Relaxed surfaces of Mn4PtIrRh2 (I4/mmm)

Miller indices refer to the conventional cell with roughly a = 5.5 Å, c = 7.2 Å. A slab's termination, or an adsorbate's site, needn't be the most stable one. Unless it was free, the lattice is the bulk crystal's, which may come from another functional.

A (101) slab (3 Ir, 12 Mn, 3 Pt and 6 Rh atoms), relaxed in r2SCAN with the first 8 atoms held:
24
Lattice="5.3322 0 0 2.4504 4.7358 0 0 0 25.3378" pbc="T T F"
Pt 2.882 1.754 11.569
Mn 5.548 1.754 11.569
Mn 4.107 4.121 11.569
Rh 6.773 4.121 11.569
Ir 0.431 0.262 13.769
Mn 3.097 0.262 13.769
Mn 1.657 2.63 13.769
Rh 4.323 2.63 13.769
Mn 6.545 2.366 7.146
Mn 5.109 4.726 7.146
Rh 3.883 2.363 7.234
Pt 7.773 4.73 7.186
Rh 1.454 0.885 9.366
Mn 4.112 0.871 9.368
Ir 5.328 3.242 9.377
Mn 2.663 3.252 9.367
Rh 1.862 1.133 15.961
Mn 4.54 1.13 15.958
Mn 3.09 3.513 15.958
Pt 5.749 3.499 15.985
Ir 3.36 2.044 18.049
Rh 7.271 4.424 18.112
Mn 6.032 2.04 18.232
Mn 4.584 4.42 18.232

A (110) slab (3 Ir, 12 Mn, 3 Pt and 6 Rh atoms, net moment 0.1 μB), relaxed in r2SCAN with the first 8 atoms held:
24
Lattice="5.3322 0 0 -0.4313 5.3147 0 0 0 24.1399" pbc="T T F"
Mn 1.225 1.329 11.09
Rh 3.891 1.329 11.09
Rh 1.01 3.986 11.09
Mn 3.676 3.986 11.09
Pt 0 0 13.05
Mn 2.666 0 13.05
Mn -0.216 2.657 13.05
Ir 2.45 2.657 13.05
Mn 1.217 1.319 7.128
Mn 3.684 3.995 7.128
Rh 3.909 1.313 7.212
Rh 0.992 4.002 7.212
Ir 0 0 9.126
Mn 2.666 0 9.127
Mn -0.216 2.657 9.127
Pt 2.45 2.657 9.106
Mn 1.238 1.343 15.019
Rh 3.896 1.325 15.021
Rh 1.005 3.99 15.021
Mn 3.663 3.972 15.019
Ir 0 0 16.861
Mn 2.666 0 17.046
Mn -0.216 2.657 17.046
Pt 2.45 2.657 16.962

A (112) slab (5 Ir, 20 Mn, 5 Pt and 10 Rh atoms, net moment 0.9 μB), relaxed in r2SCAN:
40
Lattice="5.3322 0 0 0 7.8399 0 0 0 27.6267" pbc="T T F"
Mn 4.023 1.912 7.226
Rh 1.37 1.904 7.384
Pt 2.867 3.934 8.491
Mn 0.196 3.985 8.478
Mn 0.163 7.738 8.451
Ir 2.838 0.023 8.613
Rh 4.36 1.976 9.816
Mn 1.624 5.874 9.816
Rh 4.272 5.884 9.76
Mn 1.674 1.982 9.863
Mn 3.103 3.934 11.145
Pt 0.422 7.838 11.145
Mn 3.101 0.005 11.174
Ir 0.436 3.932 11.159
Rh 1.87 1.967 12.495
Mn 4.536 1.969 12.479
Rh 1.87 5.888 12.486
Mn 4.54 5.881 12.459
Mn 0.647 0 13.813
Ir 3.313 0.002 13.813
Mn 0.647 3.934 13.813
Pt 3.313 3.932 13.813
Mn 2.091 1.969 15.147
Rh 4.757 1.967 15.131
Rh 4.756 5.888 15.141
Mn 2.086 5.881 15.168
Mn 3.525 0.005 16.453
Ir 0.858 3.932 16.468
Mn 3.523 3.934 16.482
Pt 0.872 7.838 16.482
Rh 2.266 1.976 17.811
Mn 4.952 1.982 17.763
Mn 5.002 5.874 17.811
Rh 2.354 5.884 17.867
Ir 3.788 0.023 19.014
Pt 3.759 3.934 19.135
Mn 1.098 3.985 19.149
Mn 1.131 7.738 19.175
Rh 5.257 1.904 20.243
Mn 2.603 1.912 20.401

A (213) slab (7 Ir, 28 Mn, 7 Pt and 14 Rh atoms, net moment 0.5 μB), relaxed in r2SCAN with the first 20 atoms held:
56
Lattice="5.3322 0 0 -2.4504 12.0563 0 0 0 26.436" pbc="T T F"
Pt 0.431 1.171 11.49
Mn 3.097 1.171 11.49
Mn -0.794 7.2 11.49
Rh 1.872 7.2 11.49
Rh 1.872 3.376 12.354
Mn 4.538 3.376 12.354
Mn 0.647 9.404 12.354
Ir 3.313 9.404 12.354
Mn 0.647 5.581 13.218
Pt 3.313 5.581 13.218
Rh -0.578 11.609 13.218
Mn 2.088 11.609 13.218
Mn 0.647 1.757 14.082
Ir 3.313 1.757 14.082
Rh -0.578 7.785 14.082
Mn 2.088 7.785 14.082
Rh -0.578 3.962 14.946
Mn 2.088 3.962 14.946
Mn -1.803 9.99 14.946
Pt 0.863 9.99 14.946
Mn 4.052 2.15 7.23
Rh 1.392 2.204 7.35
Mn 0.21 4.421 8.02
Pt 2.882 4.411 8.044
Mn 1.624 10.49 8.057
Rh -1.048 10.507 8.184
Mn 0.169 0.572 8.904
Ir 2.839 0.575 8.912
Rh -1.006 6.572 8.943
Mn 1.661 6.619 8.871
Pt 0.438 8.777 9.66
Mn 1.661 2.811 9.779
Rh 4.337 2.78 9.758
Mn 3.101 8.803 9.764
Ir 0.423 4.997 10.639
Mn 3.093 4.999 10.621
Mn -0.789 10.997 10.646
Rh 1.874 11.006 10.627
Mn 2.086 0.14 15.8
Rh 4.75 0.14 15.798
Ir 0.855 6.167 15.819
Mn 3.517 6.176 15.808
Mn 3.51 2.328 16.634
Pt 0.84 2.358 16.683
Mn -0.338 8.396 16.695
Rh 2.33 8.41 16.726
Ir -1.568 10.615 17.446
Mn -0.354 4.554 17.567
Rh 2.303 4.564 17.585
Mn 1.106 10.528 17.603
Rh 2.337 0.684 18.322
Pt 3.796 6.742 18.301
Mn 4.996 0.667 18.427
Mn 1.134 6.767 18.387
Ir 3.747 2.837 19.053
Mn 1.114 2.92 19.264
